Relaxed point defects in Lu2ZnSe4 (Pnma)

Each is one defect in a periodic cell, named by the atoms that it adds and removes. Nearby atoms may have rearranged, and its site needn't be the most stable one. Unless it was free, the lattice is the bulk crystal's, which may come from another functional.

One Se vacancy (Lu24Se47Zn12), relaxed in r2SCAN+rVV10:
83
Lattice="0 -7.9751 -6.5077 -13.7779 -7.9751 -13.0155 0 -7.9751 -26.0309" pbc="T T T"
Se -12.773 -21.928 -40.718
Lu -13.761 -19.895 -39.088
Se -11.472 -19.867 -37.459
Se -7.943 -17.929 -37.452
Se -11.475 -15.963 -37.487
Zn -12.565 -17.912 -36.41
Lu -10.498 -13.994 -35.738
Se -5.65 -17.918 -34.338
Se -9.221 -15.885 -34.211
Se -12.556 -17.929 -34.011
Zn -8.135 -13.928 -33.149
Lu -10.194 -17.942 -32.516
Lu -3.607 -13.965 -32.535
Se -1.204 -13.995 -31.084
Se -11.471 -15.994 -30.94
Se -4.568 -16.001 -30.867
Se -4.586 -11.912 -30.873
Se -8.14 -13.938 -30.755
Zn -12.541 -17.945 -29.86
Lu -6.88 -15.926 -29.293
Lu -10.521 -13.927 -29.274
Lu -6.899 -11.937 -29.288
Zn -1.28 -13.959 -28.69
Se -9.203 -15.872 -27.708
Se -9.216 -11.989 -27.702
Se -12.747 -13.986 -27.641
Se -5.867 -13.933 -27.636
Se -2.336 -12.01 -27.616
Se -12.54 -17.963 -27.453
Zn -8.126 -13.921 -26.63
Lu -3.605 -13.936 -26.023
Lu -13.775 -11.964 -26.034
Lu -13.75 -15.979 -25.918
Zn -5.658 -9.973 -25.434
Se -11.447 -16.076 -24.384
Se -11.464 -11.907 -24.44
Se -7.923 -9.946 -24.425
Se -1.036 -9.947 -24.416
Se -4.601 -11.91 -24.338
Se -8.123 -13.932 -24.236
Lu -10.518 -14.001 -22.799
Lu -3.281 -9.975 -22.784
Lu -6.933 -11.935 -22.741
Se -5.659 -9.946 -21.302
Se -9.265 -12.013 -21.154
Se -12.728 -13.887 -21.12
Se -5.866 -13.933 -21.12
Se -2.31 -12.015 -21.11
Se -2.334 -7.926 -21.091
Zn -8.133 -13.948 -20.134
Lu -10.163 -9.864 -19.527
Lu -0.015 -7.963 -19.51
Zn -5.653 -9.967 -18.908
Se -1.222 -5.946 -18.056
Se -7.927 -9.962 -17.909
Se -1.022 -9.967 -17.861
Se -4.565 -11.904 -17.841
Se -4.578 -8.012 -17.844
Zn -12.099 -10.727 -17.131
Lu -6.886 -11.951 -16.272
Lu -3.284 -9.935 -16.266
Lu -6.892 -7.956 -16.262
Zn -1.218 -6.002 -15.655
Se -5.663 -9.958 -14.799
Se -9.235 -11.999 -14.719
Se -9.201 -7.919 -14.683
Se -12.526 -9.998 -14.609
Se -2.29 -7.934 -14.563
Lu -13.755 -8.01 -13.112
Lu -10.229 -9.958 -13.041
Lu -3.594 -5.978 -13.023
Zn -5.673 -9.963 -12.405
Se -1.233 -5.963 -11.521
Se -4.581 -8.014 -11.353
Se -8.177 -5.945 -11.229
Lu -6.893 -7.965 -9.785
Zn -1.212 -5.957 -9.129
Se -2.329 -7.906 -8.11
Se -5.873 -5.974 -8.115
Se -2.333 -4.022 -8.073
Lu -0.089 -3.948 -6.483
Se -0.949 -2.029 -4.775
Lu -3.252 -1.994 -3.303
